Relaxed crystal structures

Hf5Ti2B2 (I4/mmm), relaxed in r2SCAN:
{"group": "I4/mmm", "cell": {"a": 3.316, "c": 29.676}, "sites": [["Hf", "2a", 0, 0, 0], ["Hf", "4e", 0, 0, 0.2905], ["Hf", "4e", 0, 0, 0.4288], ["Ti", "4e", 0, 0, 0.1352], ["B", "4e", 0, 0, 0.2076]]}

Hf5Ti2B2 (Cmmm), relaxed in r2SCAN:
{"group": "Cmmm", "cell": {"a": 3.106, "b": 30.651, "c": 3.234}, "sites": [["Hf", "2a", 0, 0, 0], ["Hf", "4j", 0, 0.4269, 0.5], ["Hf", "4i", 0, 0.1443, 0], ["Ti", "4j", 0, 0.2896, 0.5], ["B", "4i", 0, 0.2345, 0]]}

Hf5Ti2B2 (P-6m2), relaxed in r2SCAN:
{"group": "P-6m2", "cell": {"a": 3.115, "c": 18.369}, "sites": [["B", "1c", "1/3", "2/3", 0], ["B", "1e", "2/3", "1/3", 0], ["Ti", "2g", 0, 0, 0.0845], ["Hf", "2h", "1/3", "2/3", 0.2216], ["Hf", "2g", 0, 0, 0.3592], ["Hf", "1d", "1/3", "2/3", 0.5]]}

Hf5Ti2B2 (Cmc21), relaxed in r2SCAN:
{"group": "Cmc2_1", "cell": {"a": 3.126, "b": 40.586, "c": 4.836}, "sites": [["Ti", "4a", 0, 0.2611, 0.623], ["B", "4a", 0, 0.2822, 0.0901], ["B", "4a", 0, 0.7912, 0.908], ["Ti", "4a", 0, 0.8122, 0.3708], ["Hf", "4a", 0, 0.3372, 0.8675], ["Hf", "4a", 0, 0.3823, 0.3647], ["Hf", "4a", 0, 0.9078, 0.8634], ["Hf", "4a", 0, 0.9524, 0.3638], ["Hf", "4a", 0, 0.4778, 0.8636]]}

Hf5Ti2B2 (P21), relaxed in r2SCAN:
{"group": "P2_1", "cell": {"a": 3.188, "b": 4.92, "c": 19.8, "beta": 93.89}, "sites": [["Hf", "2a", 0.1173, 0, 0.1703], ["Hf", "2a", 0.1905, 0.5057, 0.359], ["Hf", "2a", 0.26, 0.2523, 0.5238], ["Hf", "2a", 0.3287, 0.505, 0.6883], ["Hf", "2a", 0.3719, 0.0019, 0.7855], ["Ti", "2a", 0.0436, 0.5012, 0.0798], ["Ti", "2a", 0.4383, 0.4997, 0.9575], ["B", "2a", 0.2112, 0.0355, 0.4076], ["B", "2a", 0.2806, 0.7207, 0.5729]]}

Hf5Ti2B2 (Pmn21), relaxed in r2SCAN:
{"group": "Pmn2_1", "cell": {"a": 3.123, "b": 80.837, "c": 4.846}, "sites": [["Ti", "2a", 0, 0.0055, 0.6256], ["Ti", "2a", 0, 0.9685, 0.867], ["Ti", "2a", 0, 0.0425, 0.8669], ["Ti", "2a", 0, 0.9315, 0.6259], ["Ti", "2a", 0, 0.0795, 0.6259], ["Ti", "2a", 0, 0.8945, 0.8661], ["Ti", "2a", 0, 0.1166, 0.8706], ["Ti", "2a", 0, 0.8577, 0.623], ["B", "2a", 0, 0.0163, 0.0868], ["B", "2a", 0, 0.9793, 0.4059], ["B", "2a", 0, 0.0533, 0.406], ["B", "2a", 0, 0.9423, 0.087], ["B", "2a", 0, 0.0903, 0.0866], ["B", "2a", 0, 0.9053, 0.4058], ["B", "2a", 0, 0.1272, 0.404], ["B", "2a", 0, 0.8683, 0.0851], ["Hf", "2a", 0, 0.1548, 0.6263], ["Hf", "2a", 0, 0.1774, 0.1295], ["Hf", "2a", 0, 0.8099, 0.1309], ["Hf", "2a", 0, 0.7875, 0.6309], ["Hf", "2a", 0, 0.2251, 0.6312], ["Hf", "2a", 0, 0.2476, 0.1313], ["Hf", "2a", 0, 0.7398, 0.1314], ["Hf", "2a", 0, 0.7172, 0.6316], ["Hf", "2a", 0, 0.2954, 0.6317], ["Hf", "2a", 0, 0.318, 0.1318], ["Hf", "2a", 0, 0.6695, 0.1318], ["Hf", "2a", 0, 0.6469, 0.6319], ["Hf", "2a", 0, 0.3657, 0.632], ["Hf", "2a", 0, 0.3882, 0.132], ["Hf", "2a", 0, 0.5992, 0.1321], ["Hf", "2a", 0, 0.5766, 0.6321], ["Hf", "2a", 0, 0.436, 0.6321], ["Hf", "2a", 0, 0.4586, 0.1321], ["Hf", "2a", 0, 0.5289, 0.1322], ["Hf", "2a", 0, 0.5063, 0.6322]]}

Hf5Ti2B2 (P21/m), relaxed in r2SCAN:
{"group": "P2_1/m", "cell": {"a": 7.575, "b": 3.118, "c": 52.108, "beta": 90.71}, "sites": [["Ti", "2e", 0.9321, 0.75, 0.021], ["Ti", "2e", 0.3421, 0.75, 0.0039], ["Ti", "2e", 0.0225, 0.25, 0.0664], ["Ti", "2e", 0.2956, 0.75, 0.0909], ["Ti", "2e", 0.4329, 0.25, 0.0489], ["Ti", "2e", 0.7084, 0.75, 0.0735], ["Ti", "2e", 0.3934, 0.25, 0.1344], ["Ti", "2e", 0.7952, 0.25, 0.1183], ["B", "2e", 0.7387, 0.25, 0.0397], ["B", "2e", 0.6264, 0.75, 0.0299], ["B", "2e", 0.1645, 0.25, 0.0259], ["B", "2e", 0.1994, 0.75, 0.0442], ["B", "2e", 0.1006, 0.25, 0.1106], ["B", "2e", 0.9921, 0.75, 0.1005], ["B", "2e", 0.5299, 0.25, 0.095], ["B", "2e", 0.5636, 0.75, 0.1132], ["Hf", "2e", 0.0752, 0.75, 0.1477], ["Hf", "2e", 0.6672, 0.75, 0.1644], ["Hf", "2e", 0.9445, 0.25, 0.1997], ["Hf", "2e", 0.2208, 0.75, 0.2369], ["Hf", "2e", 0.3487, 0.25, 0.1892], ["Hf", "2e", 0.6295, 0.75, 0.224], ["Hf", "2e", 0.4991, 0.25, 0.2726], ["Hf", "2e", 0.7754, 0.75, 0.3085], ["Hf", "2e", 0.9013, 0.25, 0.2599], ["Hf", "2e", 0.1795, 0.75, 0.2959], ["Hf", "2e", 0.0527, 0.25, 0.3444], ["Hf", "2e", 0.3294, 0.75, 0.3805], ["Hf", "2e", 0.4562, 0.25, 0.332], ["Hf", "2e", 0.7332, 0.75, 0.3678], ["Hf", "2e", 0.6064, 0.25, 0.4163], ["Hf", "2e", 0.8831, 0.75, 0.4523], ["Hf", "2e", 0.0098, 0.25, 0.4038], ["Hf", "2e", 0.2867, 0.75, 0.4398], ["Hf", "2e", 0.16, 0.25, 0.4883], ["Hf", "2e", 0.5633, 0.25, 0.4757]]}

Hf5Ti2B2 (C2/m), relaxed in r2SCAN:
{"group": "C2/m", "cell": {"a": 16.973, "b": 3.164, "c": 8.403, "beta": 136.56}, "sites": [["Hf", "2a", 0, 0, 0], ["Ti", "4i", 0.694, 0, 0.1906], ["Hf", "4i", 0.5965, 0, 0.4244], ["Hf", "4i", 0.8668, 0, 0.1912], ["B", "4i", 0.7892, 0, 0.5763]]}

Hf5Ti2B2 (P21/m), relaxed in r2SCAN:
{"group": "P2_1/m", "cell": {"a": 7.583, "b": 3.119, "c": 26.387, "beta": 98.89}, "sites": [["Ti", "2e", 0.9519, 0.75, 0.0421], ["Ti", "2e", 0.3467, 0.75, 0.0065], ["Ti", "2e", 0.0929, 0.25, 0.1288], ["Ti", "2e", 0.4782, 0.25, 0.0965], ["B", "2e", 0.7761, 0.25, 0.0815], ["B", "2e", 0.6578, 0.75, 0.0614], ["B", "2e", 0.1904, 0.25, 0.05], ["B", "2e", 0.242, 0.75, 0.0862], ["Hf", "2e", 0.7882, 0.75, 0.1558], ["Hf", "2e", 0.3969, 0.75, 0.1888], ["Hf", "2e", 0.7086, 0.25, 0.2594], ["Hf", "2e", 0.0221, 0.75, 0.3336], ["Hf", "2e", 0.1026, 0.25, 0.2382], ["Hf", "2e", 0.4176, 0.75, 0.3079], ["Hf", "2e", 0.3355, 0.25, 0.4051], ["Hf", "2e", 0.648, 0.75, 0.4766], ["Hf", "2e", 0.7252, 0.25, 0.3793], ["Hf", "2e", 0.0391, 0.75, 0.4515]]}

Hf5Ti2B2 (Pmma), relaxed in r2SCAN:
{"group": "Pmma", "cell": {"a": 5.027, "b": 3.237, "c": 19.093}, "sites": [["Hf", "2e", 0.25, 0, 0.0491], ["Hf", "2e", 0.25, 0, 0.3394], ["Hf", "2e", 0.25, 0, 0.7614], ["Hf", "2f", 0.25, 0.5, 0.1939], ["Hf", "2f", 0.25, 0.5, 0.9041], ["Ti", "2f", 0.25, 0.5, 0.4682], ["Ti", "2f", 0.25, 0.5, 0.6195], ["B", "4i", 0.0749, 0, 0.5433]]}

Hf5Ti2B2 (Pmmn), relaxed in r2SCAN:
{"group": "Pmmn", "origin": 2, "cell": {"a": 3.236, "b": 5.031, "c": 76.168}, "sites": [["Ti", "2a", 0.25, 0.25, 0.0644], ["Ti", "2a", 0.25, 0.25, 0.0265], ["Ti", "2b", 0.25, 0.75, 0.0419], ["Ti", "2b", 0.25, 0.75, 0.004], ["Ti", "2b", 0.25, 0.75, 0.8672], ["Ti", "2b", 0.25, 0.75, 0.905], ["Ti", "2a", 0.25, 0.25, 0.8894], ["Ti", "2a", 0.25, 0.25, 0.9274], ["B", "4e", 0.25, 0.5733, 0.9547], ["B", "4e", 0.25, 0.0734, 0.9768], ["B", "4e", 0.25, 0.0748, 0.1137], ["B", "4e", 0.25, 0.5736, 0.0917], ["Hf", "2b", 0.25, 0.75, 0.1429], ["Hf", "2b", 0.25, 0.75, 0.2158], ["Hf", "2b", 0.25, 0.75, 0.2884], ["Hf", "2b", 0.25, 0.75, 0.3609], ["Hf", "2b", 0.25, 0.75, 0.4334], ["Hf", "2a", 0.25, 0.25, 0.1682], ["Hf", "2a", 0.25, 0.25, 0.2403], ["Hf", "2a", 0.25, 0.25, 0.3128], ["Hf", "2a", 0.25, 0.25, 0.3853], ["Hf", "2a", 0.25, 0.25, 0.4578], ["Hf", "2a", 0.25, 0.25, 0.8205], ["Hf", "2a", 0.25, 0.25, 0.7479], ["Hf", "2a", 0.25, 0.25, 0.6754], ["Hf", "2a", 0.25, 0.25, 0.6029], ["Hf", "2a", 0.25, 0.25, 0.5303], ["Hf", "2b", 0.25, 0.75, 0.7959], ["Hf", "2b", 0.25, 0.75, 0.7235], ["Hf", "2b", 0.25, 0.75, 0.651], ["Hf", "2b", 0.25, 0.75, 0.5785], ["Hf", "2b", 0.25, 0.75, 0.5059]]}
